Relaxed structures from a DFT study of an O vacancy near the interface of amorphous HfO2 on amorphous InGaZnO4

They can include metastable forms and reference structures, such as a clean host or a free molecule. Learned potentials proposed many of the starting structures, and made any amorphous part.

A periodic cell (Ga20Hf40In20O159Zn20, charge +2), relaxed in HSE06:
259
Lattice="11 0 0 0 11 0 0 0 26.3517" pbc="T T T"
O 7.885 1.103 0.078
O 6.012 8.459 0.116
In 1.669 9.383 0.25
O 4.328 5.752 0.387
O 5.17 0.129 0.5
O 3.383 8.334 0.637
Ga 0.821 4.336 0.731
O 10.367 5.619 0.841
In 9.574 2.098 0.924
Zn 5.174 2.054 1.005
O 0.16 7.972 1.162
O 7.649 9.806 1.532
O 7.159 5.435 1.604
Zn 6.904 7.476 1.56
In 4.826 9.586 1.812
In 1.868 1.066 1.922
In 9.664 9.466 1.903
O 0.706 10.306 1.904
O 0.695 2.827 1.992
O 1.799 5.362 2.028
Zn 7.223 0.595 2.12
In 3.562 6.65 2.08
Ga 8.977 5.507 2.15
O 3.606 2.216 2.261
O 6.516 2.416 2.422
O 8.688 7.409 2.355
Ga 0.623 6.79 2.528
O 9.209 3.692 2.582
Zn 6.13 4.243 2.749
O 9.17 0.948 2.754
O 5.261 7.739 2.758
O 3.198 10.499 2.806
Zn 2.982 3.871 2.97
O 1.989 7.832 3.154
O 4.554 5.007 3.488
O 5.827 10.815 3.48
O 10.423 5.913 3.642
Ga 1.691 9.641 3.579
Zn 4.241 0.976 3.718
Zn 8.145 2.496 3.785
In 0.064 3.839 3.788
O 10.143 9.222 3.97
O 1.165 0.558 4.143
In 8.943 7.516 4.542
In 10.123 0.29 4.609
O 1.965 3.963 4.641
O 7.541 5.811 4.575
In 5.638 6.864 4.624
Ga 6.716 10.186 4.94
O 7.047 8.424 5.035
O 10.122 2.612 5.16
O 6.883 3.03 5.17
O 3.599 6.691 5.181
O 8.139 0.358 5.356
O 2.135 9.445 5.433
O 3.728 1.694 5.462
In 3.515 4.689 5.763
Ga 7.188 4.639 5.953
In 1.986 0.55 6.102
Zn 5.475 2.001 6.054
Ga 2.936 7.999 6.216
O 5.513 5.322 6.414
O 9.752 7.438 6.5
O 10.898 10.647 6.535
O 5.909 10.923 6.487
Zn 0.235 8.726 6.75
Ga 10.546 2.999 6.899
O 4.602 8.383 6.999
Ga 7.736 0.83 7.103
O 0.007 4.7 7.426
O 8.286 4.754 7.439
O 1.642 7.428 7.372
O 0.936 1.871 7.532
Ga 9.664 6.003 7.596
Ga 4.745 10.068 7.636
O 6.509 2.131 7.75
Zn 5.462 6.79 7.744
O 9.173 2.056 7.784
O 3.104 4.321 7.85
O 3.038 10.752 7.829
Zn 1.607 5.669 8.165
O 8.374 10.565 8.287
In 10.379 0.353 8.463
O 7.152 7.113 8.649
Zn 2.119 2.792 8.694
O 0.515 9.516 8.914
In 7.813 3.313 8.984
Zn 5.539 1.377 9.278
In 7.711 8.945 9.261
Ga 2.275 9.959 9.331
O 5.509 10.461 9.301
O 4.491 6.229 9.369
O 10.182 6.59 9.354
O 3.995 2.459 9.55
Ga 4.311 4.373 9.572
O 3.571 8.746 9.854
O 6.193 4.355 10.035
O 2.017 5.689 10.095
Ga 10.895 8.215 10.096
O 10.028 0.864 10.446
O 6.952 1.806 10.505
O 1.428 2.881 10.547
O 8.995 3.818 10.622
In 6.352 6.481 10.569
Ga 3.098 7.096 10.577
O 2.2 0.136 10.698
O 9.289 8.901 10.668
Ga 9.571 5.569 10.796
O 6.513 8.603 10.95
Ga 4.934 9.522 10.857
O 1.387 8.073 11.163
In 8.283 0.578 11.443
In 3.099 1.894 11.366
Ga 1.654 4.466 11.459
Zn 0.496 0.317 11.557
O 3.648 4.162 11.552
O 8.155 6.308 11.643
Zn 6.828 3.323 11.803
O 10.938 5.075 11.921
O 4.505 6.879 11.893
In 9.913 3.154 12.5
O 4.653 9.873 12.602
In 8.869 8.557 12.734
O 10.906 9.81 12.698
Ga 4.418 5.291 12.808
O 8.087 2.149 12.942
Ga 1.041 8.324 13.023
O 0.138 1.602 13.095
O 6.113 4.542 13.103
O 7.968 10.507 13.127
O 3.112 1.226 13.273
O 1.57 3.954 13.376
O 10.481 7.339 13.403
Zn 5.768 8.541 13.433
O 2.043 6.71 13.456
Zn 7.777 5.826 13.628
O 7.374 7.705 13.798
O 9.484 4.571 13.988
Hf 0.329 5.621 14.128
Zn 3.49 10.379 14.098
Zn 10.595 10.922 14.159
Hf 1.764 2.225 14.403
O 4.214 5.53 14.625
O 1.976 8.985 14.591
Hf 7.65 1.006 14.751
O 5.899 2.317 15.125
O 4.749 8.3 15.133
Hf 3.038 7.187 15.214
Hf 5.618 4.274 15.383
O 9.258 0.066 15.486
O 0.964 0.429 15.528
O 7.312 5.237 15.526
O 8.733 2.47 15.762
O 3.198 2.784 15.778
O 0.467 2.949 15.773
O 1.718 5.639 15.829
O 6.315 10.889 15.792
O 10.268 6.067 15.86
O 3.66 10.754 15.998
Hf 9.111 4.431 16.16
Hf 4.694 1.338 16.524
Hf 10.343 1.411 16.708
Hf 5.772 9.123 16.727
Hf 1.283 9.757 16.736
O 7.447 8.129 16.942
O 2.355 7.915 17.035
O 10.784 8.306 17.105
O 5.425 4.385 17.328
Hf 1.878 3.478 17.362
Hf 0.594 6.447 17.406
O 10.845 4.313 17.596
O 4.994 7.47 17.81
O 10.559 10.67 17.797
O 8.245 4.758 17.923
O 5.915 1.551 18.08
Hf 9.017 8.825 18.114
Hf 6.693 6.211 18.172
O 1.055 1.928 18.277
O 9.341 2.012 18.337
O 3.499 2.38 18.251
O 2.325 10.301 18.276
O 2.083 5.227 18.513
O 5.136 9.966 18.522
O 7.983 10.467 18.587
Hf 3.542 8.558 19.003
Hf 5.239 3.297 19.168
O 8.1 7.281 19.2
Hf 9.801 3.833 19.285
O 10.568 6.172 19.264
Hf 2.565 0.899 19.622
O 1.655 7.837 19.643
Hf 9.645 0.439 19.651
O 5.785 5.406 19.702
Hf 6.313 0.297 19.767
O 9.982 9.046 19.934
O 6.839 2.608 20.21
O 4.555 1.322 20.349
Hf 1.351 5.825 20.34
O 0.545 0.245 20.539
O 8.602 4.837 20.494
O 0.425 4.06 20.642
O 4.248 7.671 20.643
O 2.983 10.001 20.576
O 9.722 2.241 20.743
O 4.171 3.883 20.784
O 8.09 0.229 20.948
Hf 9.234 6.728 20.879
Hf 0.788 9.193 21.004
O 2.264 2.059 21.311
O 5.98 9.963 21.448
Hf 4.641 5.782 21.591
O 0.137 7.068 21.699
Hf 7.54 3.636 21.781
Hf 0.382 2.278 21.865
O 2.517 5.982 21.947
O 7.932 7.867 21.878
Hf 4.164 9.288 22.239
Hf 4.119 2.384 22.303
O 6.474 5.277 22.278
Hf 7.883 9.817 22.399
O 10.072 9.614 22.545
O 2.056 8.739 22.567
O 4.027 0.29 22.835
O 8.902 5.599 22.825
O 6.158 2.495 22.905
O 5.05 7.45 23.072
O 8.747 2.882 23.228
O 4.111 4.33 23.193
O 0.59 0.853 23.44
Hf 1.513 7.009 23.414
O 0.412 3.434 23.513
Hf 7.239 6.766 23.556
O 8.499 0.137 24.029
O 7.221 8.807 24.115
O 3.229 2.164 24.289
Hf 9.68 4.439 24.326
Hf 10.392 10.439 24.363
O 0.076 6.061 24.544
O 3.947 9.329 24.478
O 6.107 0.352 24.599
Hf 7.341 2.004 24.552
O 2.926 6.395 24.669
Hf 4.114 0.291 24.866
O 5.868 5.92 24.866
O 0.609 8.668 24.894
Hf 1.18 2.092 24.994
Hf 3.932 4.386 25.154
O 8.499 6.415 25.216
Hf 4.553 7.481 25.267
O 8.17 3.668 25.506
O 5.483 3.138 25.775
Hf 10.16 7.298 25.837
Hf 7.274 10.058 25.797
O 10.807 0.794 25.923
O 10.686 3.329 25.927
O 9.293 9.261 25.892
O 2.201 3.727 26.009
O 2.374 0.426 26.141
Zn 6.768 4.811 26.175

A periodic cell (Ga20Hf40In20O159Zn20, charge +2), relaxed in HSE06:
259
Lattice="11 0 0 0 11 0 0 0 26.3517" pbc="T T T"
O 7.852 1.083 0.074
O 5.996 8.436 0.127
In 1.668 9.361 0.244
O 4.316 5.731 0.402
O 5.155 0.109 0.48
O 3.375 8.309 0.647
Ga 0.818 4.336 0.733
O 10.349 5.606 0.835
In 9.532 2.119 0.908
Zn 5.184 2.036 1.008
O 0.16 7.963 1.153
O 7.637 9.787 1.53
O 7.147 5.429 1.644
Zn 6.909 7.481 1.586
In 4.82 9.569 1.807
In 1.864 1.056 1.915
In 9.665 9.49 1.893
O 0.713 10.297 1.89
O 0.718 2.835 1.994
O 1.793 5.363 2.026
Zn 7.233 0.587 2.103
In 3.572 6.623 2.117
O 3.611 2.194 2.241
Ga 8.972 5.499 2.163
O 8.706 7.412 2.339
O 6.544 2.408 2.401
Ga 0.624 6.792 2.522
O 9.211 3.678 2.591
O 9.2 0.917 2.708
Zn 6.152 4.218 2.82
O 5.263 7.727 2.777
O 3.202 10.481 2.803
Zn 2.962 3.837 2.956
O 1.989 7.825 3.158
O 5.827 10.817 3.43
O 4.538 4.947 3.506
O 10.423 5.91 3.631
Ga 1.69 9.632 3.576
Zn 4.239 0.965 3.712
Zn 8.164 2.457 3.801
In 0.074 3.842 3.782
O 10.182 9.231 3.951
O 1.205 0.555 4.13
In 8.982 7.528 4.532
In 10.166 0.298 4.59
O 1.966 3.959 4.642
O 7.561 5.843 4.584
In 5.668 6.916 4.666
Ga 6.756 10.219 4.874
O 7.101 8.464 4.995
O 10.157 2.594 5.148
O 6.867 3.078 5.131
O 3.611 6.671 5.141
O 8.163 0.428 5.276
O 3.745 1.717 5.445
O 2.138 9.427 5.436
In 3.579 4.652 5.71
Ga 7.213 4.661 5.955
In 2.03 0.542 6.104
Zn 5.5 2 6.051
Ga 2.957 7.972 6.187
O 5.538 5.35 6.403
O 5.929 10.951 6.383
O 9.83 7.438 6.463
O 10.954 10.661 6.508
Zn 0.298 8.732 6.733
Ga 10.612 2.991 6.881
O 4.642 8.37 6.913
Ga 7.783 0.831 7.056
O 0.018 4.706 7.387
O 8.301 4.773 7.446
O 1.706 7.41 7.392
O 1.002 1.876 7.537
Ga 9.681 6.026 7.582
Ga 4.83 10.049 7.575
O 6.555 2.107 7.733
Zn 5.471 6.804 7.741
O 9.228 2.063 7.752
O 3.188 4.261 7.835
O 3.128 10.755 7.83
Zn 1.646 5.598 8.07
O 8.469 10.545 8.169
In 10.426 0.348 8.44
O 7.199 7.197 8.552
Zn 2.225 2.732 8.721
O 0.612 9.562 8.908
In 7.878 3.272 8.963
O 5.728 10.34 9.139
In 7.525 9.098 9.235
Zn 5.619 1.237 9.272
O 10.207 6.62 9.327
O 4.55 6.211 9.384
Ga 2.39 9.982 9.355
O 4.119 2.411 9.605
Ga 4.374 4.349 9.57
O 3.631 8.742 9.929
O 6.272 4.348 10.005
O 2 5.598 10.005
Ga 10.867 8.284 10.039
O 10.08 0.914 10.416
In 6.552 6.425 10.422
Ga 2.996 7.055 10.434
O 7.016 1.803 10.479
O 1.555 2.808 10.583
O 9.05 3.834 10.6
O 9.251 9.003 10.581
O 2.278 0.111 10.753
Ga 9.69 5.567 10.772
O 6.537 8.456 10.988
O 1.341 8.005 11.119
In 8.343 0.558 11.403
In 3.233 1.827 11.413
Ga 1.731 4.42 11.445
Ga 4.828 8.904 11.373
Zn 0.55 0.37 11.519
O 3.718 4.25 11.536
O 8.28 6.329 11.625
Zn 6.85 3.328 11.779
O 0.018 5.041 11.915
O 4.288 7.048 11.862
In 9.919 3.168 12.488
In 8.903 8.507 12.619
O 10.977 9.827 12.647
Ga 4.452 5.447 12.77
O 4.797 9.946 12.812
O 8.106 2.14 12.922
O 6.135 4.622 13.031
Ga 1.074 8.329 13.003
O 0.174 1.632 13.08
O 7.992 10.482 13.065
O 3.152 1.23 13.348
O 1.649 3.991 13.377
O 10.519 7.338 13.37
O 2.052 6.759 13.527
Zn 7.783 5.893 13.608
O 7.461 7.762 13.807
Zn 6.237 9.181 13.934
O 9.501 4.587 13.969
Hf 0.361 5.628 14.126
Zn 10.724 10.91 14.138
Zn 3.523 10.361 14.226
Hf 1.759 2.267 14.377
O 4.243 5.574 14.598
O 1.984 9.035 14.642
Hf 7.71 1.011 14.714
O 5.913 2.278 15.161
O 4.731 8.326 15.228
Hf 5.632 4.282 15.327
Hf 3.056 7.214 15.272
O 9.368 0.146 15.413
O 7.305 5.252 15.482
O 6.597 10.529 15.475
O 1.033 0.445 15.579
O 0.453 2.989 15.742
O 8.723 2.499 15.789
O 3.156 2.878 15.779
O 10.278 6.085 15.837
O 1.727 5.612 15.88
Hf 9.094 4.463 16.136
O 4.014 10.79 16.09
Hf 4.59 1.554 16.599
Hf 10.361 1.465 16.715
Hf 5.672 9.213 16.807
Hf 1.133 9.739 16.786
O 7.327 8.09 17.031
O 2.234 7.917 17.061
O 10.658 8.295 17.15
Hf 1.837 3.558 17.344
O 5.395 4.343 17.271
Hf 0.545 6.463 17.418
O 10.801 4.325 17.591
O 4.883 7.495 17.829
O 10.506 10.698 17.799
O 8.208 4.816 17.895
O 5.879 1.539 18.075
O 1.036 1.961 18.239
Hf 6.65 6.26 18.152
Hf 8.912 8.811 18.162
O 2.294 10.325 18.228
O 9.315 2.027 18.343
O 3.464 2.452 18.26
O 2.031 5.262 18.543
O 7.901 10.483 18.585
O 5.08 9.952 18.651
Hf 3.463 8.561 19.031
Hf 5.218 3.341 19.191
Hf 9.749 3.849 19.283
O 10.503 6.172 19.279
O 8.029 7.281 19.26
Hf 2.506 0.909 19.624
Hf 9.576 0.452 19.653
O 5.708 5.421 19.669
O 1.574 7.86 19.67
Hf 6.248 0.297 19.811
O 9.918 9.1 19.942
O 6.792 2.613 20.222
O 4.496 1.333 20.349
Hf 1.289 5.843 20.363
O 0.487 0.28 20.527
O 8.526 4.829 20.481
O 0.367 4.067 20.641
O 2.894 10.024 20.586
O 4.179 7.686 20.674
O 9.645 2.262 20.767
O 4.133 3.891 20.794
Hf 9.182 6.695 20.912
O 8.039 0.228 20.965
Hf 0.714 9.221 21.041
O 2.215 2.075 21.306
O 5.938 9.965 21.489
Hf 4.596 5.788 21.598
O 0.079 7.067 21.723
Hf 7.516 3.623 21.804
Hf 0.329 2.284 21.865
O 7.911 7.862 21.909
O 2.47 5.981 21.96
Hf 4.074 2.386 22.307
O 6.435 5.276 22.263
Hf 4.108 9.283 22.254
Hf 7.842 9.816 22.422
O 10.057 9.62 22.547
O 2.011 8.739 22.578
O 3.974 0.286 22.836
O 8.855 5.558 22.824
O 6.112 2.495 22.905
O 5.018 7.438 23.085
O 4.073 4.335 23.196
O 8.687 2.879 23.285
O 0.559 0.854 23.435
Hf 1.477 7.008 23.435
O 0.365 3.432 23.515
Hf 7.197 6.751 23.565
O 8.47 0.113 24.04
O 7.184 8.787 24.13
O 3.208 2.166 24.291
Hf 9.641 4.435 24.364
Hf 10.364 10.44 24.376
O 0.038 6.057 24.549
O 3.915 9.319 24.486
O 6.08 0.338 24.579
Hf 7.27 2.019 24.589
O 2.896 6.391 24.684
Hf 4.087 0.286 24.866
O 5.837 5.89 24.873
O 0.582 8.657 24.898
Hf 1.155 2.09 24.989
Hf 3.923 4.375 25.158
O 8.472 6.387 25.215
Hf 4.527 7.467 25.285
O 8.16 3.65 25.584
O 5.485 3.104 25.752
Hf 7.243 10.047 25.798
O 10.778 0.798 25.918
O 10.68 3.327 25.932
Hf 10.13 7.293 25.851
O 9.271 9.251 25.894
O 2.187 3.725 26
O 2.35 0.417 26.13
Zn 6.751 4.822 26.213

A periodic cell (Ga20Hf40In20O159Zn20, charge +1, net moment 1 μB), relaxed in HSE06:
259
Lattice="11 0 0 0 11 0 0 0 26.3517" pbc="T T T"
O 7.912 1.096 0.068
O 6.051 8.437 0.102
In 1.702 9.345 0.249
O 4.36 5.739 0.413
O 5.197 0.106 0.499
Ga 0.837 4.329 0.717
O 3.422 8.307 0.651
In 9.598 2.093 0.931
O 10.383 5.613 0.874
Zn 5.205 2.041 0.999
O 0.183 7.973 1.136
Zn 6.957 7.465 1.543
O 7.672 9.803 1.517
O 7.18 5.412 1.646
In 4.846 9.57 1.814
In 1.881 1.039 1.921
In 9.693 9.49 1.883
O 0.728 10.296 1.884
O 0.725 2.822 1.987
O 1.833 5.362 1.977
Zn 7.244 0.592 2.086
In 3.607 6.633 2.136
O 3.629 2.166 2.227
Ga 8.992 5.505 2.207
O 8.741 7.431 2.33
O 6.555 2.409 2.405
Ga 0.641 6.762 2.475
O 9.23 3.677 2.63
O 9.204 0.923 2.733
O 5.338 7.735 2.745
Zn 6.162 4.226 2.839
O 3.206 10.45 2.82
Zn 2.953 3.814 2.889
O 1.986 7.819 3.12
O 4.514 4.945 3.477
O 5.855 10.815 3.461
O 10.457 5.922 3.637
Ga 1.659 9.614 3.581
Zn 4.245 0.933 3.708
Zn 8.139 2.46 3.809
In 0.084 3.834 3.804
O 10.238 9.267 3.947
O 1.195 0.579 4.123
O 7.654 5.905 4.526
In 9.066 7.564 4.528
In 10.158 0.338 4.614
O 1.988 4.01 4.573
In 5.782 7.059 4.664
Ga 6.789 10.3 4.932
O 3.7 6.876 5.027
O 7.205 8.557 5.037
O 6.816 3.183 5.086
O 10.201 2.61 5.211
O 8.156 0.543 5.324
O 3.75 1.647 5.425
O 2.061 9.427 5.445
In 3.601 4.859 5.545
Ga 7.255 4.748 5.909
In 1.994 0.6 6.093
Zn 5.442 2.123 6.052
Ga 3.007 8.046 6.208
O 5.631 5.555 6.304
O 5.977 0.01 6.475
O 9.851 7.478 6.485
O 10.913 10.694 6.524
Zn 0.349 8.754 6.733
O 4.694 8.483 6.931
Ga 10.603 3.011 6.962
Ga 7.724 0.936 7.12
O 0.032 4.73 7.418
O 8.316 4.817 7.418
O 1.758 7.42 7.385
O 0.97 1.879 7.635
O 3.255 4.521 7.55
Ga 9.713 6.049 7.587
Ga 4.809 10.161 7.611
O 6.468 2.237 7.724
Zn 5.56 6.911 7.714
O 3.068 10.733 7.734
O 9.168 2.114 7.8
Zn 1.685 5.591 8.059
O 8.368 10.607 8.243
In 10.376 0.35 8.45
O 7.231 7.151 8.658
O 0.571 9.522 8.877
In 7.79 3.411 8.99
Zn 2.004 2.175 9.208
Ga 4.146 4.535 9.233
Zn 5.445 1.541 9.32
O 4.539 6.384 9.289
O 10.246 6.63 9.324
In 7.72 9.003 9.256
Ga 2.326 9.992 9.277
O 5.489 10.579 9.302
O 3.9 2.688 9.507
O 3.559 8.8 9.931
O 6.093 4.406 10.021
O 2.356 5.366 10.063
Ga 10.936 8.26 10.074
O 2.295 0.428 10.369
O 10.145 0.896 10.412
O 7.035 1.868 10.377
Ga 3.12 7.06 10.533
O 9.063 3.898 10.581
In 6.343 6.487 10.558
O 9.325 8.951 10.627
Ga 9.628 5.638 10.773
O 6.502 8.648 10.932
Ga 4.94 9.63 10.867
O 1.43 2.704 10.994
O 1.4 7.857 11.102
In 8.38 0.668 11.362
Zn 0.727 0.661 11.594
In 3.522 1.92 11.635
Ga 1.682 4.392 11.636
O 8.194 6.394 11.612
Zn 6.59 3.263 11.777
O 10.997 5.198 11.911
O 4.514 6.844 11.886
O 3.48 4.045 12.129
In 9.807 3.249 12.513
O 0.281 9.956 12.543
In 8.668 8.436 12.58
O 4.583 9.891 12.631
O 7.912 2.168 12.888
Ga 4.428 5.339 12.924
Ga 1.058 8.341 12.973
O 8.038 10.483 12.969
O 6.14 4.581 13.145
O 10.775 1.592 13.199
O 2.64 1.039 13.299
O 10.418 7.493 13.389
Zn 5.613 8.49 13.444
O 2.025 6.716 13.47
O 1.184 3.93 13.606
Zn 7.736 5.811 13.71
O 7.232 7.662 13.782
O 9.388 4.634 13.999
Zn 10.332 10.747 13.96
Hf 0.251 5.726 14.148
Zn 3.326 10.364 14.111
Hf 1.443 2.143 14.476
Hf 7.433 0.976 14.626
O 1.93 8.926 14.664
O 4.269 5.573 14.755
O 5.665 2.281 15.066
O 4.71 8.331 15.193
Hf 3.013 7.185 15.268
Hf 5.668 4.258 15.403
O 8.989 10.903 15.352
O 0.683 0.338 15.498
O 8.446 2.373 15.703
O 7.345 5.216 15.659
O 6.109 10.855 15.715
O 2.889 2.648 15.843
O 1.655 5.708 15.825
O 0.11 2.808 15.935
O 10.206 6.026 15.913
O 3.374 10.774 16.035
Hf 9.186 4.288 16.199
Hf 4.536 1.297 16.53
Hf 10.009 1.178 16.562
Hf 5.835 9.056 16.749
Hf 1.334 9.775 16.712
O 7.516 8.085 16.915
O 2.414 7.917 17.107
O 10.822 8.289 17.107
O 5.398 4.287 17.333
Hf 0.598 6.435 17.44
Hf 1.774 3.377 17.486
O 10.888 4.359 17.649
O 5.073 7.416 17.822
O 10.509 10.63 17.794
O 5.862 1.484 18.042
O 8.305 4.642 17.951
Hf 6.751 6.126 18.144
Hf 9.052 8.779 18.12
O 9.346 1.994 18.282
O 3.484 2.304 18.256
O 2.276 10.303 18.338
O 2.106 5.176 18.543
O 5.128 9.923 18.503
O 7.984 10.43 18.542
O 1.047 2.016 18.671
Hf 3.553 8.528 19.005
Hf 5.232 3.229 19.157
O 8.128 7.212 19.185
Hf 9.84 3.777 19.299
O 10.59 6.163 19.309
Hf 9.69 0.42 19.633
Hf 6.328 0.267 19.74
Hf 2.57 0.871 19.688
O 5.838 5.32 19.682
O 1.672 7.797 19.667
O 9.993 9.012 19.946
O 6.85 2.527 20.177
O 4.569 1.292 20.367
Hf 1.377 5.792 20.364
O 8.638 4.782 20.518
O 0.543 0.187 20.607
O 4.275 7.612 20.631
O 3.012 9.942 20.599
O 9.731 2.199 20.729
O 0.419 4.061 20.723
O 4.186 3.845 20.791
O 8.12 0.18 20.909
Hf 9.255 6.685 20.897
Hf 0.802 9.143 21.024
O 2.283 2.02 21.39
O 5.998 9.938 21.431
Hf 4.67 5.741 21.583
Hf 7.533 3.578 21.745
O 0.16 7.047 21.73
Hf 0.389 2.252 21.871
O 7.929 7.839 21.858
O 2.548 5.955 21.969
Hf 4.193 9.25 22.242
Hf 4.136 2.353 22.323
O 6.506 5.238 22.274
Hf 7.91 9.787 22.378
O 2.084 8.706 22.587
O 10.079 9.569 22.565
O 4.051 0.249 22.845
O 8.939 5.626 22.84
O 6.177 2.454 22.895
O 5.08 7.412 23.072
O 8.757 2.876 23.202
O 4.142 4.3 23.206
Hf 1.535 6.982 23.432
O 0.602 0.829 23.454
O 0.42 3.402 23.528
Hf 7.25 6.746 23.554
O 8.517 0.128 24.014
O 7.246 8.792 24.1
O 3.254 2.128 24.303
Hf 9.695 4.422 24.312
Hf 10.405 10.418 24.366
Hf 7.362 1.99 24.547
O 3.974 9.292 24.488
O 6.125 0.341 24.602
O 0.097 6.031 24.571
O 2.951 6.365 24.686
Hf 4.132 0.257 24.872
O 5.888 5.887 24.875
O 0.626 8.643 24.892
Hf 1.198 2.069 25
Hf 3.963 4.371 25.167
O 8.5 6.403 25.232
Hf 4.577 7.449 25.289
O 8.187 3.659 25.49
O 5.517 3.122 25.772
Hf 10.166 7.28 25.842
Hf 7.291 10.042 25.784
O 10.82 0.785 25.931
O 10.697 3.323 25.93
O 9.309 9.252 25.883
O 2.224 3.704 26.004
O 2.392 0.387 26.136
Zn 6.798 4.799 26.207
